Relaxed point defects in Cu3In2GaSe6 (C2)

Each is one defect in a periodic cell, named by the atoms that it adds and removes. Nearby atoms may have rearranged, and its site needn't be the most stable one. Unless it was free, the lattice is the bulk crystal's, which may come from another functional.

One interstitial Ga atom (Cu18Ga7In12Se36, charge +1), relaxed in r2SCAN:
73
Lattice="0 11.4922 0 4.0352 0 -12.1763 -12.1607 5.7461 0.0171" pbc="T T T"
Se 2.144 1.446 -12.138
Se -1.903 7.228 -12.115
Se -6.005 12.939 -12.133
Cu -1.998 2.826 -10.332
Se 0.068 4.22 -10.346
Cu -6.116 8.623 -10.267
Se -4.112 9.965 -10.304
Se -8.181 15.703 -10.279
Se -4.206 4.228 -10.167
Cu 1.968 8.612 -10.249
Ga 2.053 2.821 -10.14
Ga -2.069 8.651 -10.126
Ga -6.217 14.286 -10.133
Se -8.108 9.967 -10.023
Se -0.018 9.975 -10.04
Ga -2.263 4.276 -8.379
Se -6.031 7.233 -8.278
Se 2.144 7.219 -8.277
In -4.116 11.44 -8.159
Cu -8.116 11.491 -8.163
Cu 0.026 11.482 -8.175
Se -1.939 12.884 -8.24
Se 1.896 1.499 -8.093
In -8.143 5.716 -8.145
In 0.045 5.742 -8.088
Cu -4.151 5.813 -8.134
Se -2.172 7.344 -8.083
Se -6.228 12.986 -8.083
Se -8.226 10.092 -6.206
Se -0.132 10.101 -6.204
Se -4.216 4.299 -6.141
Cu -10.098 8.586 -6.053
In -6.096 8.618 -6.06
Cu -2.05 8.643 -6.051
In 2.009 8.627 -6.074
Cu -6.135 14.333 -6.063
In -1.962 2.829 -5.933
Se -3.967 10.099 -5.938
Se -8.007 15.84 -5.941
Se 0.197 4.327 -5.848
Se -1.916 7.245 -4.071
Se -5.981 12.976 -4.064
Cu -8.131 5.748 -3.99
In -4.072 5.775 -3.978
Cu -0.005 5.77 -3.956
Se -10.025 7.229 -4.048
In -8.132 11.478 -4.001
Cu -4.106 11.474 -3.98
In 0.01 11.456 -3.98
Se -6.23 7.205 -3.874
Se -10.259 12.963 -3.871
Se -2.168 12.887 -3.823
Se -8.131 4.208 -2.139
Se -0.047 4.209 -2.125
Se -4.085 9.946 -2.124
Ga -6.085 14.365 -2.062
Ga -10.162 8.62 -2.044
Ga -2.035 8.606 -2.047
Cu -2.034 2.856 -1.909
Se -4.047 4.206 -1.896
Cu -6.097 8.611 -1.915
Se 0.012 9.932 -1.871
Se -8.12 9.957 -1.876
Cu -10.122 14.351 -1.91
In -8.106 5.816 -0.103
Se -6.214 12.937 -0.079
Cu -4.039 5.73 -0.045
In -0.034 5.713 -0.003
Se -10.284 7.225 -0.046
Se -2.161 7.227 -0.042
Cu -8.133 11.47 -0.004
In -4.044 11.465 -0.004
Cu -0.002 11.455 -0.013

One interstitial In atom (Cu18Ga6In13Se36, charge +3), loosely relaxed in r2SCAN:
73
Lattice="0 11.4922 0 4.0352 0 -12.1763 -12.1607 5.7461 0.0171" pbc="T T T"
Se -6.026 13.032 -12.154
Cu -0.087 5.741 -12.097
Se -2.026 7.292 -12.111
Ga 2.07 2.684 -10.299
Cu -6.16 8.587 -10.254
Cu 1.92 8.663 -10.343
Se -4.316 10.138 -10.327
Se -8.196 15.723 -10.284
Cu -2.14 2.874 -10.226
Se 0.006 4.115 -10.16
Ga -2.379 8.812 -10.145
Se -8.169 9.928 -10.064
Se -0.151 10.011 -10.063
Ga -6.17 14.34 -10.112
Se -4.129 4.216 -10.021
In -0.089 6.939 -9.751
Se -5.969 7.203 -8.3
Se -1.949 12.946 -8.295
Se 1.896 1.475 -8.152
Cu -4.03 5.781 -8.187
Se -2.184 7.327 -8.201
Se 2.158 7.279 -8.242
Cu -0.026 11.515 -8.163
In -8.088 5.713 -8.131
Cu -8.162 11.398 -8.144
In -4.13 11.534 -8.116
Se -6.294 12.991 -8.073
In 1.383 4.712 -7.867
Se -4.192 4.378 -6.22
Cu -2.038 8.619 -6.163
Se -0.158 10.125 -6.22
Cu 1.973 2.841 -6.061
In -2.085 2.872 -6.125
In -6.036 8.56 -6.084
Se -8.2 10.061 -6.118
Cu -6.073 14.366 -6.077
In 1.972 8.711 -5.964
Se -3.948 10.09 -5.97
Se -7.993 15.827 -5.938
Se 0.031 4.349 -5.752
Se -10.02 7.209 -4.05
Se -1.944 7.262 -4.131
Se -5.955 13.021 -4.063
Cu -8.124 5.737 -4.009
In -4.072 5.739 -3.997
Cu -4.085 11.501 -4.025
In -0.065 11.546 -4.02
Cu -0.049 5.839 -3.862
Se -6.226 7.186 -3.889
In -8.088 11.533 -3.937
Se -10.264 12.946 -3.855
Se -2.212 12.983 -3.918
Se -4.115 9.957 -2.182
Se -8.142 4.23 -2.137
Se -0.051 4.205 -2.113
Ga -10.154 8.618 -2.054
Ga -2.058 8.66 -2.144
Cu -2.076 2.9 -1.97
Cu -6.107 8.628 -1.967
Cu -10.149 14.407 -1.95
Ga -6.109 14.384 -2.042
Se -8.115 9.97 -1.858
Se -0.016 9.966 -1.942
Se -4.08 4.255 -1.826
Se -1.902 1.385 -0.103
Se -10.296 7.223 -0.052
Se -2.15 7.224 -0.126
In -4.106 11.48 -0.085
Cu -8.153 11.581 -0.07
In -8.189 5.69 0.008
Cu 0.014 11.426 -0.044
In -12.139 11.482 -0.01
Se -6.221 13.007 -0.032

One interstitial In atom (Cu18Ga6In13Se36, charge +1), loosely relaxed in r2SCAN:
73
Lattice="0 11.4922 0 4.0352 0 -12.1763 -12.1607 5.7461 0.0171" pbc="T T T"
In -0.057 11.5 -12.155
Se 2.09 1.482 -12.135
Se -1.913 7.217 -12.118
Cu -4.051 11.448 -12.143
Se -2.207 12.994 -12.008
Ga -6.148 14.413 -10.359
Se -0.025 4.231 -10.28
Cu -6.114 8.627 -10.262
Cu 1.984 8.622 -10.281
Se -4.086 9.947 -10.266
Se -8.188 15.737 -10.337
Cu -2.057 2.944 -10.123
Ga 1.987 2.852 -10.126
Se -4.1 4.242 -10.08
Ga -2.031 8.622 -10.128
Se -8.127 9.939 -10.038
Se -0.003 9.968 -10.044
Se -6.294 13.008 -8.4
Cu -4.079 5.847 -8.299
Se -6.012 7.232 -8.297
Se 2.12 7.214 -8.326
Se -1.868 12.953 -8.262
In -0.01 5.743 -8.167
In -8.133 5.75 -8.203
Cu -8.162 11.497 -8.217
In -4.044 11.519 -8.181
Cu 0.018 11.479 -8.183
Se 1.888 1.498 -8.096
Se -2.142 7.248 -8.124
Cu -6.1 14.854 -6.88
Se -4.082 4.553 -6.267
Se -8.216 10.125 -6.23
Se -0.12 10.069 -6.229
In -1.992 2.892 -6.091
Cu -1.95 8.508 -6.067
Cu -10.115 8.617 -6.086
In -6.123 8.581 -6.078
In 2.023 8.598 -6.147
Se 0.141 4.352 -5.962
Se -3.901 9.935 -5.996
Se -8.011 15.865 -5.96
In -4.779 12.995 -5.578
Se -10.025 7.234 -4.075
Cu -0.014 5.724 -3.998
Cu -8.119 5.763 -3.978
In -4.108 5.789 -3.961
Se -1.911 7.203 -4.037
In -8.288 11.388 -3.962
In 0.037 11.431 -4.024
Se -6.248 7.233 -3.861
Cu -3.707 11.152 -3.925
Se -10.305 12.976 -3.925
Se -2.096 12.943 -3.842
Se -6.026 12.519 -3.34
Se -8.146 4.241 -2.117
Se -0.041 4.194 -2.145
Ga -1.978 8.535 -1.992
Ga -10.194 8.554 -2.018
Se -4.031 9.831 -2.013
Cu -10.134 14.379 -1.984
Cu -2.055 2.885 -1.896
Se -4.086 4.205 -1.88
Cu -6.14 8.61 -1.89
Se 0.01 9.95 -1.887
Se -8.188 9.899 -1.826
Ga -6.151 14.396 -1.824
Se -9.996 12.936 -0.083
Cu -4.054 5.718 -0.005
In -8.121 5.786 0
Se -10.308 7.2 -0.015
Se -2.124 7.16 -0.011
In -12.137 11.437 0.008
Cu -0.058 11.494 -0.048

One interstitial In atom (Cu18Ga6In13Se36, charge +2, atomic moments summing to 0.8 μB), loosely relaxed in r2SCAN:
73
Lattice="0 11.4922 0 4.0352 0 -12.1763 -12.1607 5.7461 0.0171" pbc="T T T"
In -0.045 11.491 -12.157
Se 2.099 1.477 -12.133
Se -1.904 7.215 -12.128
Se -2.202 12.975 -12.032
Se -0.036 4.226 -10.282
Cu -6.13 8.608 -10.255
Cu 1.984 8.624 -10.282
Se -4.095 9.916 -10.316
Ga -6.133 14.419 -10.317
Se -8.18 15.724 -10.32
Cu -2.056 2.923 -10.137
Ga 1.986 2.861 -10.131
Se -4.086 4.239 -10.071
Ga -2.031 8.607 -10.136
Se -8.126 9.945 -10.036
Se -0.01 9.961 -10.043
Cu -4.091 5.803 -8.252
Se -6.001 7.222 -8.284
Se 2.128 7.219 -8.328
In -4.026 11.463 -8.26
Se -1.89 12.949 -8.259
Se -6.266 12.966 -8.336
In -8.149 5.767 -8.21
In -0.004 5.753 -8.181
Cu -8.165 11.486 -8.2
Cu 0.004 11.482 -8.185
Se 1.872 1.501 -8.105
Se -2.164 7.237 -8.114
Cu -6.103 14.828 -6.833
Se -4.069 4.481 -6.227
Se -8.218 10.107 -6.234
Se -0.127 10.074 -6.235
In -1.896 2.907 -6.101
Cu -1.97 8.529 -6.075
Cu -10.108 8.598 -6.085
In -6.12 8.585 -6.073
In 2.02 8.599 -6.146
Se 0.187 4.386 -5.959
Se -3.915 10.002 -6.013
Se -8.017 15.877 -5.971
In -4.763 13.03 -5.575
Se -10.035 7.226 -4.077
Se -1.924 7.215 -4.054
Cu -0.014 5.746 -3.988
Cu -8.121 5.762 -3.979
In -8.318 11.371 -3.976
In 0.03 11.42 -4.02
In -4.112 5.798 -3.932
Se -6.251 7.234 -3.864
Cu -3.768 11.229 -3.93
Se -10.306 12.995 -3.907
Se -2.101 12.974 -3.864
Se -6.048 12.563 -3.396
Se -0.039 4.197 -2.151
Se -8.143 4.238 -2.119
Ga -10.195 8.549 -2.02
Ga -1.98 8.538 -1.998
Se -4.025 9.85 -2.039
Cu -10.131 14.382 -1.955
Cu -2.048 2.881 -1.895
Se -4.074 4.201 -1.873
Cu -6.125 8.618 -1.896
Se 0.006 9.951 -1.88
Se -8.185 9.896 -1.843
Ga -6.142 14.411 -1.815
Cu -4.049 5.716 -0.001
In -8.118 5.788 -0.005
Se -10.308 7.193 -0.017
Se -2.131 7.167 -0.014
In -12.147 11.441 0.006
Cu -8.099 11.45 0.007
Cu -0.052 11.483 -0.031
Se -10.002 12.942 -0.043

Se in place of one Cu atom (Cu17Ga6In12Se37, charge +1), relaxed in r2SCAN:
72
Lattice="0 11.4922 0 4.0352 0 -12.1763 -12.1607 5.7461 0.0171" pbc="T T T"
In -0.015 11.49 -12.167
Cu -8.126 17.214 -12.152
In -4.067 5.741 -12.142
Se -1.938 7.247 -12.137
Se -5.968 12.969 -12.123
Se -0.061 4.263 -10.292
Cu 1.997 8.636 -10.259
Se -4.097 9.996 -10.279
Se -8.124 15.687 -10.291
Cu -2.058 2.893 -10.238
Ga 1.974 2.949 -10.249
Cu -6.108 8.652 -10.235
Ga -2.076 8.632 -10.132
Se -8.128 9.987 -10.062
Ga -6.091 14.358 -10.125
Se -4.063 4.231 -10.015
Se -0.021 9.967 -10.05
Se 1.874 1.339 -8.367
Se -5.97 7.223 -8.3
Se 2.084 7.233 -8.294
Cu -8.144 11.587 -8.269
Se -1.947 12.986 -8.273
In -8.043 5.684 -8.154
Cu -4.055 5.765 -8.162
Cu -0.103 11.473 -8.19
In -0.071 5.773 -8.14
Se -2.193 7.292 -8.106
In -4.068 11.498 -8.143
Se -6.219 13.006 -8.083
Se -8.042 10.251 -6.251
Se -4.24 4.367 -6.207
Se -0.132 10.103 -6.215
In -2.06 2.956 -6.112
Se -9.449 8.13 -6.093
In -5.996 8.561 -6.075
Cu -2.042 8.631 -6.093
In 2.006 8.62 -6.092
Cu -6.121 14.358 -6.066
Se 0.025 4.431 -5.969
Se -3.926 10.123 -5.939
Se -8.018 15.841 -5.919
Se -1.946 7.288 -4.073
Se -5.98 13 -4.059
In -4.053 5.742 -4.003
Cu -0.088 5.782 -4.023
Cu -4.068 11.529 -3.994
In -0.099 11.485 -4.018
Cu -7.981 5.613 -3.874
Se -6.204 7.209 -3.867
In -8.162 11.568 -3.908
Se -10.324 12.971 -3.875
Se -2.179 13.004 -3.925
Se -9.942 7.029 -3.756
Se -0.029 4.25 -2.145
Se -4.083 10.001 -2.131
Cu -2.024 2.893 -1.957
Ga -2.06 8.636 -2.048
Ga -6.05 14.343 -2.009
Se -8.113 15.638 -2.038
Se -4.044 4.236 -1.873
Cu -6.061 8.635 -1.928
Ga -10.159 8.678 -1.93
Se -8.093 9.971 -1.859
Se -0.015 9.979 -1.887
Cu -10.172 14.357 -1.909
Se -1.893 1.488 -0.004
Cu -4.074 5.762 -0.005
In -0.017 5.787 -0.023
Se -10.271 7.223 0.013
Se -2.176 7.248 -0.047
Cu -8.089 11.497 0.011
Se -6.189 12.971 -0.009

Se in place of one Ga atom (Cu18Ga5In12Se37, charge +1), relaxed in r2SCAN:
72
Lattice="0 11.4922 0 4.0352 0 -12.1763 -12.1607 5.7461 0.0171" pbc="T T T"
In -4.031 5.711 -12.155
Cu 0.001 5.751 -12.159
Se 2.14 1.479 -12.14
Se -1.907 7.23 -12.12
In -8.138 11.531 -12.106
Se -5.958 12.969 -12.117
Cu -8.114 17.204 -12.133
Se -6.236 7.149 -12.028
Se -0.016 4.225 -10.286
Se -4.077 9.973 -10.267
Se -8.131 15.694 -10.26
Cu -2.031 2.882 -10.215
Cu -6.095 8.616 -10.164
Cu 1.985 8.637 -10.22
Ga 2.009 2.869 -10.137
Ga -2.048 8.616 -10.111
Ga -6.082 14.358 -10.107
Se -4.044 4.219 -10.018
Se -8.109 9.971 -10.016
Se -0.016 9.979 -10.042
Se 2.149 7.205 -8.282
Se -1.907 12.949 -8.271
In -8.112 5.742 -8.152
Cu -4.03 5.738 -8.157
In 0.002 5.752 -8.17
Se -5.953 7.185 -8.239
Cu -8.096 11.498 -8.15
Cu -0.001 11.486 -8.168
Se 1.895 1.483 -8.129
Se -2.151 7.243 -8.095
In -4.055 11.499 -8.143
Se -6.206 12.996 -8.085
Se -4.169 4.348 -6.202
Se -8.236 10.088 -6.198
Se -0.132 10.065 -6.228
Cu 2.008 2.845 -6.136
In -2.032 2.874 -6.092
In -6.087 8.63 -6.071
Cu -2.056 8.613 -6.1
In 2.012 8.6 -6.087
Cu -6.065 14.353 -6.078
Se 0.11 4.349 -5.971
Se -7.993 15.814 -5.967
Se -3.949 10.104 -5.948
Se -9.974 7.14 -4.234
Se -1.932 7.269 -4.081
Se -5.948 13.003 -4.075
Cu -8.092 5.706 -4.018
In -4.061 5.742 -4.006
Cu -0.049 5.786 -4.041
In -8.091 11.502 -4.008
Cu -4.05 11.518 -4.005
In -0.019 11.464 -4.043
Se -6.202 7.205 -3.887
Se -10.256 12.941 -3.872
Se -2.137 12.961 -3.896
Se -0.243 4.354 -2.15
Se -8.139 4.212 -2.121
Se -4.037 9.991 -2.138
Se -10.252 8.634 -2.036
Ga -2.014 8.618 -2.046
Ga -6.096 14.354 -2.048
Cu -2.099 2.881 -1.93
Se -4.088 4.239 -1.869
Cu -5.998 8.617 -1.925
Se 0.017 9.976 -1.89
Cu -10.146 14.353 -1.915
Se -7.899 10.043 -1.845
Se -2.159 7.26 -0.025
Cu -8.064 11.494 0.009
In -4.053 11.488 0.007
Se -6.188 12.999 -0.018

Se in place of one In atom (Cu18Ga6In11Se37, charge +1), relaxed in r2SCAN:
72
Lattice="0 11.4922 0 4.0352 0 -12.1763 -12.1607 5.7461 0.0171" pbc="T T T"
Cu -8.115 5.744 -12.157
In -4.069 5.749 -12.153
Cu -4.049 11.467 -12.161
Se 2.142 1.489 -12.142
Se -1.917 7.232 -12.14
Se -5.957 12.956 -12.103
Se -0.023 4.22 -10.28
Cu 1.999 8.622 -10.292
Se -4.082 9.96 -10.277
Se -8.122 15.712 -10.282
Cu -2.04 2.871 -10.228
Cu -6.112 8.623 -10.214
Ga 2.003 2.865 -10.13
Ga -2.045 8.614 -10.134
Se -0.007 9.977 -10.063
Ga -6.086 14.365 -10.112
Se -4.045 4.224 -10.027
Se -8.121 9.979 -10.029
Se 2.181 7.223 -8.376
Se -5.97 7.195 -8.27
Se -1.9 12.947 -8.26
In -8.122 5.735 -8.156
Cu -4.037 5.764 -8.171
In 0.021 5.765 -8.174
Cu -8.117 11.508 -8.172
In -4.052 11.485 -8.161
Cu 0.003 11.487 -8.175
Se 1.901 1.503 -8.095
Se -2.141 7.253 -8.104
Se -6.193 12.991 -8.094
Se -4.191 4.358 -6.214
Se -8.238 10.101 -6.207
Se -0.17 10.108 -6.231
In -2.034 2.897 -6.085
Cu 2.004 2.877 -6.09
In -6.091 8.621 -6.09
Cu -2.049 8.624 -6.093
Se 1.896 8.618 -6.064
Cu -6.089 14.369 -6.076
Se 0.111 4.377 -5.962
Se -3.951 10.103 -5.95
Se -7.975 15.818 -5.943
Se -10.008 7.249 -4.076
Se -1.917 7.247 -4.081
Se -5.96 12.996 -4.064
Cu -8.11 5.722 -4.043
In -4.069 5.746 -4.004
Cu 0.015 5.771 -3.987
In -8.114 11.508 -4.011
Cu -4.057 11.513 -3.991
In 0.011 11.505 -3.974
Se -6.223 7.204 -3.9
Se -2.141 12.956 -3.907
Se -10.282 12.961 -3.765
Se -8.111 4.238 -2.115
Se -0.005 4.22 -2.14
Ga -2.039 8.619 -2.059
Se -4.076 9.969 -2.138
Ga -10.119 8.616 -2.04
Ga -6.08 14.363 -2.039
Cu -2.019 2.878 -1.947
Se -4.042 4.219 -1.886
Cu -6.084 8.62 -1.942
Se -8.097 9.982 -1.887
Se 0.001 9.967 -1.873
Cu -10.118 14.379 -1.861
Se -2.158 7.214 -0.066
Cu -4.061 5.723 0.002
In 0.004 5.741 -0.011
Se -10.257 7.243 -0.027
In -4.048 11.499 -0.015
Se -6.201 12.98 -0.032

Cu in place of one Se atom (Cu19Ga6In12Se35, charge +1), relaxed in r2SCAN:
72
Lattice="0 11.4922 0 4.0352 0 -12.1763 -12.1607 5.7461 0.0171" pbc="T T T"
In 0.011 11.476 -12.166
Cu -8.106 17.217 -12.157
Se 2.157 1.494 -12.134
Se -1.894 7.243 -12.146
In -8.099 11.501 -12.139
Se -5.939 12.968 -12.114
Se -0.021 4.222 -10.291
Se -4.051 9.971 -10.297
Se -8.117 15.709 -10.259
Cu -2.051 2.88 -10.231
Cu -6.036 8.557 -10.195
Cu 2.031 8.601 -10.207
Ga 2.007 2.872 -10.131
Ga -2.016 8.621 -10.13
Ga -6.072 14.369 -10.121
Se -4.048 4.251 -10.013
Se -8.065 9.926 -9.993
Se 0.037 9.975 -10.01
Cu -8.073 11.642 -8.388
Se -1.895 12.964 -8.266
In -0.036 5.744 -8.181
Se 2.14 7.191 -8.204
Se -5.945 7.259 -8.181
Se 1.952 1.494 -8.101
In -8.031 5.729 -8.134
Cu -4.04 5.771 -8.141
Se -2.149 7.275 -8.084
In -4.022 11.462 -8.141
Cu 0.016 11.51 -8.136
Se -6.161 13.009 -8.068
Cu -8.629 10.119 -6.508
Se -4.149 4.351 -6.2
Se -0.149 10.088 -6.195
Cu 1.755 2.674 -6.058
In -2.012 2.866 -6.059
Cu -2.08 8.632 -6.064
In -6.394 8.846 -6.083
Se -4.04 10.054 -5.96
In -10.142 14.396 -5.993
Cu -6.061 14.36 -6.032
Se 0.151 4.408 -5.923
Se -7.98 15.84 -5.928
In -8.112 11.324 -4.251
Se -1.921 7.255 -4.064
Se -5.995 12.94 -4.081
Cu -8.062 5.753 -3.968
In -4.108 5.799 -4.028
Se -10.004 7.222 -4.021
Cu -4.076 11.48 -4.024
In -0.03 11.487 -3.992
Cu -0.012 5.806 -3.932
Se -6.238 7.29 -3.939
Se -10.209 12.912 -3.867
Se -2.168 12.952 -3.875
Se -8.105 4.224 -2.115
Se -0.017 4.225 -2.1
Se -4.05 9.971 -2.124
Ga -6.091 14.317 -2.06
Ga -10.114 8.642 -2.009
Ga -2.018 8.611 -2.027
Cu -2.039 2.899 -1.933
Se -4.074 4.232 -1.919
Cu -6.085 8.637 -1.943
Se -8.098 10.002 -1.939
Se 0.032 9.951 -1.88
Cu -10.102 14.359 -1.923
Cu -4.046 5.726 -0.02
In -8.076 5.75 0.012
Se -10.239 7.227 -0.021
Se -2.14 7.217 -0.013
Cu -8.065 11.471 -0.019
Se -6.175 12.969 -0.021

Cu in place of one Se atom (Cu19Ga6In12Se35, charge -1), loosely relaxed in r2SCAN:
72
Lattice="0 11.4922 0 4.0352 0 -12.1763 -12.1607 5.7461 0.0171" pbc="T T T"
Se 2.107 1.501 -12.161
In -4.046 5.759 -12.152
Se -1.91 7.263 -12.164
In -0.005 11.44 -12.155
Cu -4.049 11.502 -12.122
Cu 3.995 11.487 -12.096
Se -5.95 12.997 -12.097
Se -0.006 4.236 -10.298
Cu -2.033 2.884 -10.222
Ga 2.026 2.875 -10.157
Cu -6.026 8.559 -10.217
Se -8.064 9.931 -10.164
Se -4.037 9.985 -10.231
Se -8.134 15.665 -10.22
Cu 2.076 8.473 -10.102
Ga -2.022 8.615 -10.124
Ga -6.069 14.353 -10.085
Se -4.034 4.236 -10.02
Se 0.068 9.907 -10.004
Se -5.908 7.193 -8.252
Se 1.955 1.458 -8.151
In 0.028 5.776 -8.199
Cu -7.758 11.294 -8.237
Cu 0.02 11.47 -8.162
Se -1.848 12.986 -8.245
In -7.997 5.729 -8.121
Cu -4.003 5.747 -8.13
Se 2.342 6.994 -8.076
Se -2.113 7.262 -8.075
In -3.951 11.465 -8.056
Se -6.106 13 -8.041
In -6.756 9.233 -6.611
Cu -9.076 10.484 -6.392
Se -4.145 4.354 -6.171
Se -0.149 10.058 -6.208
Cu 1.775 2.611 -6.085
In -1.971 2.922 -6.042
Cu -2.137 8.645 -6.039
Se -4.143 10.014 -5.962
Cu -6.049 14.344 -5.98
Se 0.243 4.429 -5.941
In -10.129 14.349 -5.945
Se -7.979 15.832 -5.914
Se -6.327 7.482 -4.158
In -4.275 5.932 -4.067
In -8.355 11.335 -4.147
Cu -4.13 11.483 -4.058
Cu -8.005 5.806 -3.975
Cu 0.003 5.839 -3.956
Se -10.023 7.2 -4.023
Se -1.975 7.244 -4.048
In -0.046 11.471 -4.004
Se -6.077 12.925 -4.015
Se -2.196 12.935 -3.907
Se -10.349 13.123 -3.693
Se -0.035 4.198 -2.175
Se -8.087 4.274 -2.109
Se -4.104 9.97 -2.131
Ga -6.08 14.33 -2.062
Cu -2.09 2.903 -1.976
Se -4.098 4.291 -1.97
Ga -10.117 8.627 -2.001
Cu -6.152 8.601 -2.032
Ga -2.065 8.63 -2.032
Se -8.142 9.996 -1.81
Se -0.061 10.026 -1.828
Cu -10.136 14.524 -1.782
In 0.02 5.764 -0.088
Cu -4.062 5.734 -0.037
Se -10.263 7.197 -0.025
Se -2.145 7.223 -0.012
Se -6.167 12.973 -0.005

Cu in place of one Se atom (Cu19Ga6In12Se35, charge -3), loosely relaxed in r2SCAN:
72
Lattice="0 11.4922 0 4.0352 0 -12.1763 -12.1607 5.7461 0.0171" pbc="T T T"
Cu -8.066 5.842 -12.153
Cu -0.013 5.765 -12.164
Se -5.966 12.941 -12.133
Se 2.186 1.598 -12.049
In -7.999 11.002 -11.945
Cu 2.014 8.662 -10.446
Se -8.074 15.701 -10.35
Se -4.106 9.998 -10.306
Cu -2.043 2.865 -10.237
Se -0.017 4.23 -10.249
Ga -6.017 14.354 -10.218
Se -4.014 4.278 -10.07
Ga -2.084 8.615 -10.148
Se -0.036 9.965 -10.115
Cu -6.219 8.713 -10.044
Ga 2.026 2.884 -9.929
Se -8.246 9.978 -9.17
Se 2.046 7.527 -8.295
In -8.014 5.673 -8.212
Cu -3.983 5.75 -8.154
In 0.091 5.814 -8.165
Se -5.919 7.147 -8.201
Cu -0.17 11.373 -8.183
Se -1.967 12.951 -8.249
Se 1.835 1.208 -8.146
Se -2.116 7.273 -8.078
In -4.102 11.41 -8.065
Se -6.101 13.14 -8.083
Cu -8.157 12.055 -7.784
Cu -8.809 10.026 -6.736
Se -3.972 4.351 -6.187
Se 0.546 4.301 -6.054
Se -0.286 10.104 -6.14
In -1.771 2.897 -6.041
Cu -9.983 8.07 -6.045
In -6.943 8.482 -6.014
Cu -2.274 8.656 -6.037
In 1.951 8.77 -5.989
Se -4.338 9.923 -5.981
Cu -5.944 14.437 -6.004
Se -7.944 15.851 -5.947
In -8.095 11.575 -4.835
Cu 0.142 5.818 -4.141
Se -1.857 7.245 -4.089
Cu -4.075 11.414 -4.126
Se -5.926 13.014 -4.054
In -4.001 5.745 -3.983
Cu -7.96 5.704 -3.934
Se -9.98 7.057 -3.927
In -0.063 11.474 -3.93
Se -2.198 12.925 -3.902
Se -10.176 13.057 -3.865
Se -6.107 7.19 -3.805
Se -0.005 4.19 -2.393
Se -8.113 10.11 -2.178
Se -8.104 4.216 -2.06
Ga -10.093 8.731 -2.105
Se -4.024 9.999 -2.136
Ga -2.023 8.55 -1.988
Ga -6.066 14.347 -2.044
Cu -1.984 2.871 -1.949
Se -4.026 4.21 -1.852
Cu -6.135 8.754 -1.942
Cu -10.142 14.386 -1.856
Se -0.01 9.972 -1.821
Se -2.048 7.108 -0.073
Cu -8.114 11.424 -0.142
In -8.143 5.836 -0.002
Se -5.953 7.269 0.008
Se -10.254 7.415 0.013
In -3.994 11.55 -0.023
Se -6.194 12.959 -0.036

Cu in place of one Ga atom (Cu19Ga5In12Se36, charge -2), relaxed in r2SCAN:
72
Lattice="0 11.4922 0 4.0352 0 -12.1763 -12.1607 5.7461 0.0171" pbc="T T T"
Se 2.151 1.477 -12.153
Cu -8.067 5.744 -12.133
In -4.172 5.79 -12.148
Se -1.936 7.21 -12.129
Se -5.977 12.949 -12.123
Se -0.009 4.223 -10.28
Cu -6.113 8.588 -10.262
Se -4.088 9.964 -10.287
Se -8.139 15.696 -10.26
Cu -2.034 2.877 -10.225
Cu 1.989 8.622 -10.228
Ga 2.036 2.864 -10.146
Ga -2.054 8.608 -10.144
Ga -6.094 14.345 -10.135
Se -4.055 4.211 -10.033
Se -8.107 9.989 -10.044
Se -0.018 9.979 -10.043
Se -5.971 7.218 -8.254
Se 2.137 7.202 -8.271
Se -1.909 12.952 -8.259
Cu -4.063 5.747 -8.172
Cu -8.098 11.489 -8.156
In -4.056 11.474 -8.161
Cu 0.013 11.492 -8.157
Se 1.905 1.506 -8.114
In -8.109 5.742 -8.15
In -0.009 5.734 -8.146
Se -2.159 7.248 -8.103
Se -6.197 12.988 -8.093
Se -4.157 4.35 -6.197
Se -8.237 10.113 -6.178
Se -0.125 10.08 -6.203
In -2.014 2.868 -6.052
Cu -10.126 8.578 -6.053
Cu -2.051 8.618 -6.091
In -10.139 14.358 -6.05
Cu -6.066 14.352 -6.082
In -6.119 8.615 -6.048
Se -7.984 15.824 -5.959
Se 0.122 4.353 -5.947
Se -3.965 10.097 -5.946
Se -9.995 7.272 -4.052
Se -1.924 7.264 -4.081
Se -5.969 13.01 -4.061
Cu -0.042 5.741 -3.956
Cu -8.156 5.754 -4.014
In -4.062 5.756 -3.99
Cu -4.068 11.512 -3.987
In 0.096 11.545 -4.018
Se -6.215 7.2 -3.857
In -8.099 11.447 -3.901
Se -10.264 12.936 -3.88
Se -2.133 12.936 -3.884
Se -8.134 4.239 -2.111
Se 0.011 4.195 -2.15
Cu -10.12 8.617 -2.058
Se -4.058 9.971 -2.124
Ga -2.008 8.63 -2.047
Ga -6.104 14.385 -2.042
Cu -1.991 2.911 -1.947
Se -4.051 4.22 -1.876
Cu -6.093 8.661 -1.911
Se -8.115 9.937 -1.857
Se 0.016 9.986 -1.888
Cu -10.132 14.359 -1.921
In -0.018 5.69 -0.1
Se -10.27 7.26 -0.06
Cu -4.049 5.743 0.002
Se -2.151 7.247 -0.036
Cu -8.083 11.469 -0.032
In -4.045 11.503 -0.002
Se -6.197 12.992 -0.027
